Relaxed structures: Fm-3m Au(111) on R-3 BiI3(0001)

7 cells of Au(111) on 1 of BiI3(0001), with [3-1-2] along [1-210]; the film is strained by −1.7% and −1.7% in the plane and +2.4% along its normal. The learned potential PET-MAD placed the film on the substrate, for up to three pairs of terminations. DFT then relaxed up to 6 Å on each side of the interface, with the rest of the substrate held and the rest of the film rigid, and the same atoms of each slab alone.

The interface (35 Au, 6 Bi and 18 I atoms), relaxed in r2SCAN+rVV10:
59
Lattice="7.5586 0 0 -3.7793 6.5459 0 0 0 44.8" pbc="T T F"
I 1.249 2.19 7.253
I -2.507 4.368 7.255
I 1.258 6.533 7.254
Bi 0.002 4.367 9.05
Bi -3.778 6.545 9.049
I -1.242 2.172 10.848
I 2.523 4.38 10.849
I -1.276 6.534 10.853
I 5.023 0.017 14.131
I 1.283 2.187 14.131
I 5.032 4.341 14.131
Bi 3.779 2.182 15.946
Bi 0 4.364 15.925
I -1.252 2.204 17.739
I 2.496 4.359 17.739
I -1.244 6.528 17.739
I 1.285 2.191 21.016
I -2.48 4.39 21.011
I 1.306 6.539 21.021
Bi 0.045 0.007 22.807
Bi 3.818 2.191 22.799
I 2.559 0.046 24.642
I -1.236 2.193 24.629
I 2.597 4.363 24.645
Au 5.938 2.102 27.735
Au 3.787 3.978 27.746
Au -1.076 4.905 27.748
Au 0.535 0.229 27.772
Au 3.236 1.175 27.753
Au 1.08 3.036 27.761
Au 1.609 5.845 27.757
Au 6.458 0.525 30.203
Au 1.606 1.459 30.209
Au 4.303 2.393 30.193
Au -0.558 3.326 30.205
Au 2.144 4.264 30.212
Au -2.717 5.197 30.204
Au -0.019 6.131 30.21
Au 4.836 0.797 32.608
Au -0.023 1.732 32.608
Au 2.676 2.667 32.608
Au 5.376 3.602 32.608
Au 0.517 4.537 32.608
Au 3.216 5.473 32.608
Au -1.643 6.408 32.608
Au 0.523 0.172 35.043
Au 3.222 1.107 35.043
Au 5.922 2.042 35.043
Au 1.062 2.977 35.043
Au 3.762 3.912 35.043
Au -1.097 4.847 35.043
Au 1.602 5.782 35.043
Au 6.462 0.485 37.54
Au 1.603 1.42 37.54
Au 4.303 2.355 37.54
Au -0.556 3.29 37.54
Au 2.143 4.225 37.54
Au -2.716 5.16 37.54
Au -0.016 6.096 37.54

The slab of R-3 BiI3(0001) alone (6 Bi and 18 I atoms), relaxed in r2SCAN+rVV10:
24
Lattice="7.5586 0 0 -3.7793 6.5459 0 0 0 30.72" pbc="T T F"
I 1.249 2.19 6.674
I -2.507 4.368 6.676
I 1.258 6.533 6.675
Bi 0.002 4.367 8.471
Bi -3.778 6.545 8.47
I -1.242 2.172 10.269
I 2.523 4.38 10.27
I -1.276 6.534 10.274
I 5.023 0.017 13.552
I 1.283 2.187 13.552
I 5.032 4.341 13.552
Bi 0 4.364 15.346
Bi 3.779 2.182 15.367
I -1.252 2.204 17.16
I 2.496 4.359 17.16
I -1.244 6.528 17.16
I 5.052 0.009 20.44
I 1.256 2.168 20.444
I 5.022 4.375 20.442
Bi -0.002 0.004 22.243
Bi 3.777 2.182 22.241
I 2.516 0.017 24.041
I 6.28 2.173 24.046
I 2.533 4.356 24.04

The strained slab of Fm-3m Au(111) alone (35 Au atoms), relaxed in r2SCAN+rVV10:
35
Lattice="7.5586 0 0 -3.7793 6.5459 0 0 0 23.04" pbc="T T F"
Au 0.548 0.237 6.643
Au 3.247 1.172 6.643
Au 5.947 2.107 6.642
Au 1.088 3.042 6.643
Au 3.788 3.978 6.643
Au -1.072 4.913 6.643
Au 1.628 5.848 6.644
Au 6.48 0.554 9.113
Au 1.621 1.489 9.114
Au 4.32 2.424 9.113
Au -0.539 3.36 9.113
Au 2.161 4.295 9.113
Au -2.699 5.229 9.113
Au 0.001 6.164 9.113
Au 4.86 0.865 11.524
Au 0.001 1.8 11.524
Au 2.701 2.735 11.524
Au 5.4 3.67 11.524
Au 0.541 4.606 11.524
Au 3.241 5.541 11.524
Au -1.618 6.476 11.524
Au 0.547 0.24 13.959
Au 3.247 1.175 13.959
Au 5.946 2.11 13.959
Au 1.087 3.045 13.959
Au 3.787 3.98 13.959
Au -1.072 4.915 13.959
Au 1.627 5.85 13.959
Au 6.487 0.553 16.456
Au 1.628 1.488 16.456
Au 4.327 2.423 16.456
Au -0.532 3.358 16.456
Au 2.168 4.293 16.456
Au -2.691 5.229 16.456
Au 0.008 6.164 16.456
